Relaxed structures from a DFT study of interstitial Fe at the 90° Shockley partial in Si (Fd-3m)

They can include metastable forms and reference structures, such as a clean host or a free molecule. Learned potentials proposed many of the starting structures, and made any amorphous part.

The defect in the dipole's cell (FeSi576, charge -1, net moment 1 μB), relaxed in r2SCAN:
577
Lattice="18.8602 -18.9094 0.0129 21.0645 18.9094 -0.0214 0 0 15.3992" pbc="T T T"
Si 19.635 -16.151 0.019
Si 21.823 -15.35 0.019
Si 15.069 -12.997 0.011
Si 21.734 -12.994 0.014
Si 17.289 -12.202 0.015
Si 23.918 -12.166 0.013
Si 10.548 -9.865 0.014
Si 17.262 -9.837 0.011
Si 23.894 -9.826 0.008
Si 19.488 -9.052 0.011
Si 19.523 -6.692 0.011
Si 8.258 -5.882 0.009
Si 15.071 -5.896 0.005
Si 21.75 -5.902 0.007
Si 28.326 -5.944 0.023
Si 28.374 -3.608 0.022
Si 34.802 -3.646 -0.005
Si 15.17 -3.53 0.004
Si 21.86 -3.543 0.008
Si 3.676 -2.757 0.02
Si 17.445 -2.758 0.005
Si 24.095 -2.753 -0.002
Si 17.741 -0.408 0.013
Si 1.079 0.395 0.031
Si 19.98 0.396 -0.005
Si 20.26 2.746 0.006
Si 33.997 2.695 -0.001
Si 7.337 2.79 0.002
Si 13.744 2.893 0.017
Si 29.314 3.45 0.049
Si 22.509 3.542 0.005
Si 36.207 3.548 0
Si 15.954 3.601 0.007
Si 29.355 5.841 0.021
Si 16.016 5.936 0.011
Si 22.617 5.902 0.003
Si 31.608 6.643 -0.005
Si 18.226 6.708 0.003
Si 24.861 6.68 0.005
Si 24.891 9.047 0.002
Si 11.643 9.058 -0.006
Si 18.247 9.054 0.006
Si 13.855 9.803 0.036
Si 20.455 9.848 -0.001
Si 27.126 9.832 0.012
Si 20.418 12.204 -0.002
Si 27.101 12.207 0
Si 16.025 12.931 -0.002
Si 22.627 12.996 -0.005
Si 22.532 15.355 -0.007
Si 18.098 16.127 -0.009
Si 30.574 -2.871 0.105
Si 3.345 -0.397 0.082
Si 7.629 0.427 0.071
Si 13.839 12.13 0.082
Si 13.35 0.611 0.263
Si 31.25 -0.619 0.625
Si 11.135 0.615 1.254
Si 33.39 -0.591 1.69
Si 11.72 -3.424 1.806
Si 10.577 2.866 1.76
Si 16.315 -16.148 1.936
Si 18.516 -15.347 1.943
Si 18.42 -12.99 1.937
Si 25.024 -12.958 1.923
Si 13.894 -12.257 1.935
Si 20.627 -12.199 1.937
Si 13.892 -9.864 1.928
Si 20.597 -9.843 1.933
Si 27.188 -9.817 1.907
Si 16.132 -9.063 1.938
Si 29.407 -9.09 1.928
Si 9.43 -9.04 1.941
Si 22.805 -9.043 1.935
Si 29.403 -6.769 1.932
Si 16.169 -6.687 1.94
Si 22.836 -6.693 1.932
Si 9.434 -6.636 1.929
Si 18.416 -5.908 1.937
Si 25.051 -5.912 1.925
Si 11.687 -5.824 1.868
Si 25.145 -3.56 1.927
Si 4.831 -3.533 1.949
Si 18.523 -3.544 1.94
Si 33.761 -2.889 1.933
Si 20.775 -2.753 1.93
Si 14.059 -2.702 1.908
Si 21.048 -0.401 1.915
Si 27.63 -0.441 1.873
Si 23.318 0.389 1.866
Si 37.706 0.4 1.914
Si 23.619 2.74 1.919
Si 4.073 2.761 1.934
Si 16.968 2.752 1.937
Si 32.728 3.375 1.921
Si 19.194 3.543 1.933
Si 25.91 3.494 1.917
Si 6.225 3.608 1.906
Si 12.711 3.727 1.922
Si 32.72 5.793 1.916
Si 19.297 5.899 1.93
Si 25.986 5.87 1.921
Si 12.734 6.034 1.933
Si 14.952 6.728 1.94
Si 21.522 6.696 1.928
Si 8.342 6.769 1.863
Si 28.264 9.034 1.937
Si 21.554 9.056 1.927
Si 17.155 9.84 1.934
Si 23.779 9.847 1.925
Si 17.118 12.182 1.934
Si 23.752 12.212 1.923
Si 19.308 12.986 1.926
Si 25.976 13.01 1.926
Si 19.209 15.337 1.916
Si 21.393 16.143 1.917
Si 21.078 18.503 1.929
Si 31.59 -5.983 2.015
Si 27.363 -2.795 1.952
Si 7.055 -2.705 1.956
Si 14.531 -0.374 2.01
Si 4.478 0.415 2.001
Si 16.75 0.398 1.962
Si 30.389 2.618 2.008
Si 28.247 6.636 1.959
Si 14.958 9.052 1.955
Si 31.575 -3.648 2.052
Si 6.791 -0.339 2.107
Si 29.845 0.295 2.274
Si 11.233 -0.342 3.462
Si 34.277 0.341 3.7
Si 9.467 3.684 3.695
Si 26.091 -9.067 3.84
Si 12.775 -9.033 3.845
Si 12.793 -6.633 3.823
Si 24.082 -2.76 3.848
Si 10.658 -2.649 3.753
Si 24.308 -0.405 3.82
Si 36.58 -0.415 3.798
Si 1.102 0.405 3.848
Si 26.53 0.362 3.767
Si 33.984 2.704 3.826
Si 13.684 2.781 3.828
Si 22.524 3.538 3.845
Si 36.208 3.531 3.834
Si 22.629 5.903 3.847
Si 9.45 6.009 3.765
Si 31.607 6.629 3.848
Si 24.875 6.685 3.843
Si 24.908 9.061 3.845
Si 27.144 12.255 3.846
Si 22.618 12.987 3.846
Si 22.517 15.344 3.841
Si 18.108 16.144 3.841
Si 19.643 -16.146 3.868
Si 21.829 -15.342 3.87
Si 15.063 -13.012 3.856
Si 21.733 -12.991 3.862
Si 17.286 -12.214 3.861
Si 23.925 -12.193 3.858
Si 10.546 -9.874 3.86
Si 23.892 -9.85 3.856
Si 17.263 -9.849 3.858
Si 19.488 -9.061 3.858
Si 19.524 -6.701 3.857
Si 26.097 -6.74 3.85
Si 28.312 -6.035 3.855
Si 15.055 -5.871 3.863
Si 21.748 -5.905 3.856
Si 8.321 -5.803 3.863
Si 28.34 -3.728 3.864
Si 34.816 -3.614 3.883
Si 15.13 -3.494 3.869
Si 21.855 -3.549 3.853
Si 8.308 -3.388 3.854
Si 3.652 -2.764 3.864
Si 17.425 -2.746 3.867
Si 3.333 -0.403 3.871
Si 17.726 -0.396 3.923
Si 13.43 0.424 3.901
Si 19.998 0.393 3.874
Si 20.273 2.745 3.855
Si 26.989 2.693 3.87
Si 7.294 2.893 3.857
Si 15.902 3.548 3.858
Si 29.356 5.81 3.906
Si 15.994 5.898 3.863
Si 18.209 6.684 3.854
Si 11.642 6.774 3.853
Si 18.238 9.033 3.854
Si 11.638 9.094 3.86
Si 13.855 9.823 3.877
Si 20.445 9.837 3.853
Si 27.148 9.863 3.854
Si 13.834 12.148 3.903
Si 20.412 12.193 3.85
Si 16.018 12.954 3.865
Si 30.477 -2.867 4.012
Si 29.329 3.406 3.959
Si 7.703 0.604 4.123
Si 29.913 -0.617 4.514
Si 9.907 0.608 5.123
Si 27.706 -0.61 5.525
Si 10.444 2.852 5.628
Si 11.71 -3.435 5.738
Si 33.416 -0.431 5.723
Si 37.705 0.397 5.714
Si 8.356 6.75 5.715
Si 21.107 18.511 5.749
Si 16.297 -16.155 5.787
Si 18.504 -15.357 5.793
Si 18.412 -12.997 5.789
Si 25.023 -12.943 5.796
Si 13.938 -12.209 5.781
Si 20.621 -12.207 5.789
Si 20.589 -9.851 5.786
Si 13.914 -9.833 5.769
Si 27.196 -9.826 5.761
Si 22.797 -9.058 5.78
Si 29.401 -9.061 5.796
Si 9.428 -9.048 5.786
Si 16.15 -9.049 5.781
Si 16.182 -6.682 5.778
Si 22.821 -6.712 5.782
Si 29.399 -6.738 5.805
Si 9.432 -6.646 5.783
Si 31.604 -5.997 5.844
Si 18.428 -5.906 5.781
Si 25.032 -5.94 5.776
Si 11.68 -5.832 5.761
Si 25.1 -3.604 5.779
Si 4.814 -3.547 5.78
Si 18.538 -3.548 5.78
Si 27.311 -2.894 5.773
Si 20.789 -2.753 5.781
Si 33.706 -2.794 5.787
Si 7.025 -2.707 5.77
Si 14.018 -2.697 5.817
Si 21.074 -0.403 5.79
Si 4.317 0.409 5.823
Si 16.589 0.402 5.845
Si 23.317 0.398 5.772
Si 16.955 2.743 5.784
Si 23.604 2.749 5.779
Si 4.077 2.773 5.783
Si 19.188 3.535 5.775
Si 25.878 3.522 5.776
Si 32.854 3.504 5.784
Si 6.234 3.631 5.801
Si 12.657 3.584 5.755
Si 12.702 5.93 5.763
Si 19.296 5.894 5.777
Si 25.974 5.89 5.776
Si 32.781 5.878 5.772
Si 14.915 6.696 5.783
Si 21.522 6.688 5.772
Si 28.231 6.658 5.802
Si 14.935 9.037 5.797
Si 21.554 9.048 5.774
Si 28.257 9.047 5.782
Si 17.144 9.815 5.778
Si 23.778 9.837 5.77
Si 17.118 12.157 5.775
Si 23.748 12.202 5.768
Si 19.303 12.987 5.773
Si 25.968 12.999 5.768
Si 19.215 15.344 5.768
Si 21.402 16.147 5.768
Si 31.578 -3.673 5.895
Si 6.526 -0.372 5.883
Si 14.266 -0.336 5.946
Si 30.631 2.672 5.88
Si 31.225 0.363 6.178
Si 9.813 -0.373 7.308
Si 10.408 -2.681 7.595
Si 24.467 -0.411 7.645
Si 26.794 0.329 7.551
Si 34.513 0.369 7.613
Si 9.464 3.677 7.588
Si 9.441 6 7.642
Si 19.638 -16.149 7.72
Si 21.826 -15.347 7.72
Si 15.069 -12.997 7.714
Si 21.738 -12.99 7.714
Si 17.291 -12.202 7.716
Si 23.923 -12.159 7.712
Si 10.547 -9.864 7.713
Si 17.263 -9.837 7.712
Si 23.901 -9.818 7.709
Si 12.784 -9.053 7.696
Si 19.489 -9.052 7.711
Si 26.108 -9.034 7.686
Si 12.814 -6.667 7.673
Si 19.524 -6.691 7.712
Si 26.133 -6.694 7.702
Si 8.258 -5.881 7.707
Si 15.07 -5.897 7.704
Si 21.752 -5.9 7.709
Si 28.344 -5.924 7.726
Si 28.393 -3.578 7.742
Si 34.81 -3.632 7.688
Si 8.184 -3.508 7.697
Si 15.17 -3.531 7.703
Si 21.864 -3.541 7.71
Si 3.675 -2.755 7.721
Si 17.444 -2.759 7.704
Si 24.102 -2.753 7.705
Si 17.741 -0.41 7.711
Si 36.724 -0.409 7.668
Si 1.084 0.398 7.735
Si 19.979 0.395 7.692
Si 20.259 2.745 7.703
Si 27.027 2.692 7.665
Si 34.009 2.705 7.716
Si 7.339 2.792 7.701
Si 13.743 2.892 7.715
Si 29.336 3.426 7.743
Si 22.507 3.542 7.7
Si 36.22 3.547 7.705
Si 15.954 3.6 7.704
Si 29.361 5.826 7.716
Si 16.016 5.935 7.705
Si 22.617 5.901 7.701
Si 31.608 6.643 7.696
Si 11.645 6.743 7.684
Si 18.226 6.707 7.702
Si 24.86 6.68 7.7
Si 24.891 9.047 7.699
Si 11.643 9.066 7.693
Si 18.247 9.054 7.705
Si 13.85 9.826 7.724
Si 20.454 9.849 7.698
Si 27.124 9.836 7.704
Si 20.418 12.205 7.698
Si 27.1 12.21 7.695
Si 16.02 12.941 7.692
Si 22.627 12.996 7.695
Si 22.531 15.355 7.696
Si 18.105 16.134 7.691
Si 3.348 -0.396 7.783
Si 7.63 0.429 7.771
Si 13.826 12.159 7.759
Si 30.61 -2.855 7.866
Si 13.349 0.61 7.962
Si 31.132 -0.608 8.376
Si 11.135 0.615 8.953
Si 33.339 -0.605 9.375
Si 11.72 -3.423 9.504
Si 10.577 2.866 9.459
Si 16.317 -16.148 9.645
Si 18.518 -15.346 9.645
Si 18.421 -12.989 9.638
Si 25.024 -12.958 9.623
Si 13.895 -12.253 9.637
Si 20.628 -12.197 9.637
Si 13.893 -9.861 9.628
Si 20.599 -9.841 9.633
Si 27.189 -9.816 9.608
Si 16.133 -9.062 9.638
Si 29.405 -9.087 9.629
Si 9.429 -9.036 9.638
Si 22.807 -9.04 9.635
Si 29.403 -6.765 9.64
Si 16.168 -6.686 9.64
Si 22.841 -6.69 9.634
Si 9.434 -6.633 9.627
Si 18.416 -5.907 9.637
Si 25.056 -5.905 9.629
Si 11.687 -5.822 9.567
Si 25.159 -3.554 9.634
Si 4.831 -3.533 9.648
Si 18.522 -3.544 9.639
Si 33.751 -2.895 9.629
Si 20.774 -2.752 9.629
Si 14.058 -2.701 9.607
Si 21.047 -0.4 9.61
Si 27.634 -0.425 9.602
Si 23.317 0.389 9.561
Si 37.704 0.4 9.622
Si 23.616 2.74 9.613
Si 4.074 2.762 9.634
Si 16.967 2.753 9.635
Si 32.726 3.389 9.633
Si 19.194 3.543 9.631
Si 25.905 3.496 9.605
Si 6.225 3.609 9.605
Si 12.711 3.728 9.62
Si 32.72 5.803 9.618
Si 19.297 5.899 9.628
Si 25.985 5.873 9.614
Si 12.734 6.034 9.63
Si 14.952 6.729 9.631
Si 21.521 6.696 9.626
Si 28.242 6.651 9.641
Si 8.342 6.77 9.562
Si 28.261 9.043 9.626
Si 14.957 9.053 9.638
Si 21.554 9.056 9.625
Si 17.153 9.845 9.629
Si 23.779 9.847 9.623
Si 17.115 12.188 9.63
Si 23.753 12.212 9.623
Si 19.305 12.989 9.624
Si 25.976 13.01 9.624
Si 19.199 15.34 9.624
Si 21.388 16.143 9.62
Si 21.077 18.503 9.628
Si 31.595 -6.001 9.719
Si 27.378 -2.781 9.679
Si 7.056 -2.705 9.655
Si 14.531 -0.374 9.708
Si 4.48 0.415 9.702
Si 16.75 0.399 9.659
Si 30.381 2.635 9.73
Si 31.581 -3.676 9.809
Si 6.792 -0.339 9.806
Si 29.831 0.316 10.079
Si 11.234 -0.342 11.162
Si 34.241 0.332 11.399
Si 9.466 3.681 11.394
Si 26.095 -9.059 11.54
Si 12.775 -9.028 11.544
Si 12.793 -6.63 11.523
Si 24.079 -2.759 11.547
Si 10.659 -2.649 11.453
Si 24.292 -0.404 11.52
Si 36.555 -0.417 11.492
Si 1.102 0.405 11.547
Si 26.504 0.378 11.472
Si 33.974 2.702 11.532
Si 13.685 2.781 11.527
Si 22.523 3.539 11.542
Si 36.199 3.53 11.539
Si 22.628 5.903 11.545
Si 9.448 6.004 11.463
Si 31.604 6.644 11.546
Si 24.874 6.685 11.54
Si 24.908 9.062 11.543
Si 20.41 12.194 11.549
Si 27.144 12.255 11.544
Si 22.617 12.985 11.546
Si 22.515 15.342 11.542
Si 18.085 16.143 11.547
Si 19.644 -16.145 11.569
Si 21.83 -15.341 11.57
Si 15.061 -13.012 11.557
Si 21.734 -12.99 11.562
Si 17.285 -12.214 11.561
Si 23.927 -12.19 11.557
Si 10.545 -9.865 11.558
Si 17.262 -9.849 11.558
Si 23.895 -9.846 11.555
Si 19.487 -9.061 11.557
Si 19.523 -6.701 11.556
Si 26.11 -6.728 11.552
Si 28.321 -5.999 11.558
Si 15.055 -5.869 11.563
Si 21.747 -5.905 11.555
Si 8.321 -5.802 11.562
Si 28.392 -3.681 11.591
Si 34.787 -3.611 11.596
Si 15.13 -3.493 11.568
Si 21.853 -3.55 11.551
Si 8.309 -3.388 11.553
Si 3.652 -2.766 11.563
Si 17.424 -2.744 11.566
Si 3.333 -0.405 11.569
Si 17.725 -0.395 11.621
Si 13.431 0.424 11.6
Si 19.997 0.394 11.571
Si 20.272 2.746 11.553
Si 26.965 2.707 11.564
Si 7.293 2.891 11.556
Si 15.902 3.55 11.556
Si 29.282 3.469 11.632
Si 15.994 5.901 11.558
Si 29.344 5.855 11.59
Si 18.209 6.685 11.552
Si 11.641 6.768 11.551
Si 18.237 9.035 11.55
Si 11.636 9.087 11.557
Si 13.86 9.793 11.57
Si 20.444 9.837 11.551
Si 27.148 9.864 11.55
Si 13.85 12.109 11.588
Si 16.016 12.957 11.563
Si 30.537 -2.82 11.76
Si 7.703 0.602 11.823
Si 29.898 -0.54 12.338
Si 9.907 0.607 12.823
Si 27.682 -0.573 13.232
Si 10.444 2.85 13.328
Si 11.711 -3.434 13.438
Si 33.394 -0.445 13.426
Si 37.695 0.393 13.407
Si 8.352 6.739 13.413
Si 21.1 18.51 13.443
Si 16.293 -16.156 13.488
Si 18.501 -15.358 13.492
Si 18.411 -12.998 13.489
Si 25.018 -12.949 13.496
Si 13.937 -12.202 13.481
Si 20.62 -12.208 13.488
Si 20.588 -9.852 13.485
Si 13.915 -9.828 13.468
Si 27.186 -9.84 13.459
Si 22.796 -9.058 13.479
Si 29.391 -9.084 13.495
Si 9.428 -9.046 13.487
Si 16.15 -9.046 13.48
Si 29.371 -6.767 13.502
Si 16.183 -6.68 13.477
Si 22.821 -6.711 13.48
Si 9.433 -6.645 13.484
Si 31.602 -6.13 13.546
Si 18.428 -5.905 13.48
Si 25.031 -5.938 13.473
Si 11.681 -5.831 13.462
Si 4.815 -3.55 13.48
Si 25.103 -3.601 13.474
Si 18.536 -3.547 13.479
Si 27.304 -2.869 13.473
Si 20.787 -2.752 13.479
Si 33.685 -2.816 13.516
Si 7.025 -2.709 13.47
Si 14.019 -2.696 13.517
Si 21.067 -0.402 13.489
Si 4.316 0.406 13.522
Si 16.591 0.405 13.545
Si 23.305 0.402 13.471
Si 16.955 2.747 13.484
Si 4.075 2.77 13.483
Si 23.598 2.752 13.478
Si 30.562 2.767 13.54
Si 19.19 3.537 13.475
Si 25.869 3.531 13.477
Si 32.829 3.512 13.478
Si 6.231 3.627 13.5
Si 12.658 3.582 13.454
Si 12.702 5.927 13.463
Si 19.295 5.896 13.476
Si 25.971 5.897 13.476
Si 32.781 5.887 13.465
Si 14.917 6.69 13.485
Si 21.523 6.688 13.472
Si 28.226 6.671 13.502
Si 14.939 9.028 13.5
Si 21.554 9.048 13.473
Si 28.255 9.055 13.483
Si 17.145 9.814 13.476
Si 23.779 9.835 13.471
Si 17.117 12.156 13.474
Si 23.748 12.2 13.468
Si 19.302 12.987 13.472
Si 25.969 12.995 13.469
Si 19.208 15.344 13.466
Si 21.397 16.146 13.466
Si 31.595 -3.86 13.577
Si 6.525 -0.374 13.583
Si 14.267 -0.335 13.646
Fe 31.434 -1.611 13.687
Si 31.279 0.61 14.029
Si 9.813 -0.374 15.009
Si 26.765 0.339 15.246
Si 10.408 -2.682 15.295
Si 24.451 -0.409 15.344
Si 34.522 0.368 15.299
Si 9.462 3.674 15.287
Si 9.44 5.996 15.342
Si 12.784 -9.052 15.395
Si 26.1 -9.047 15.385
Si 12.815 -6.667 15.373
Si 26.119 -6.71 15.398
Si 8.184 -3.509 15.397
Si 36.724 -0.418 15.361
Si 27.014 2.7 15.367
Si 11.645 6.737 15.384
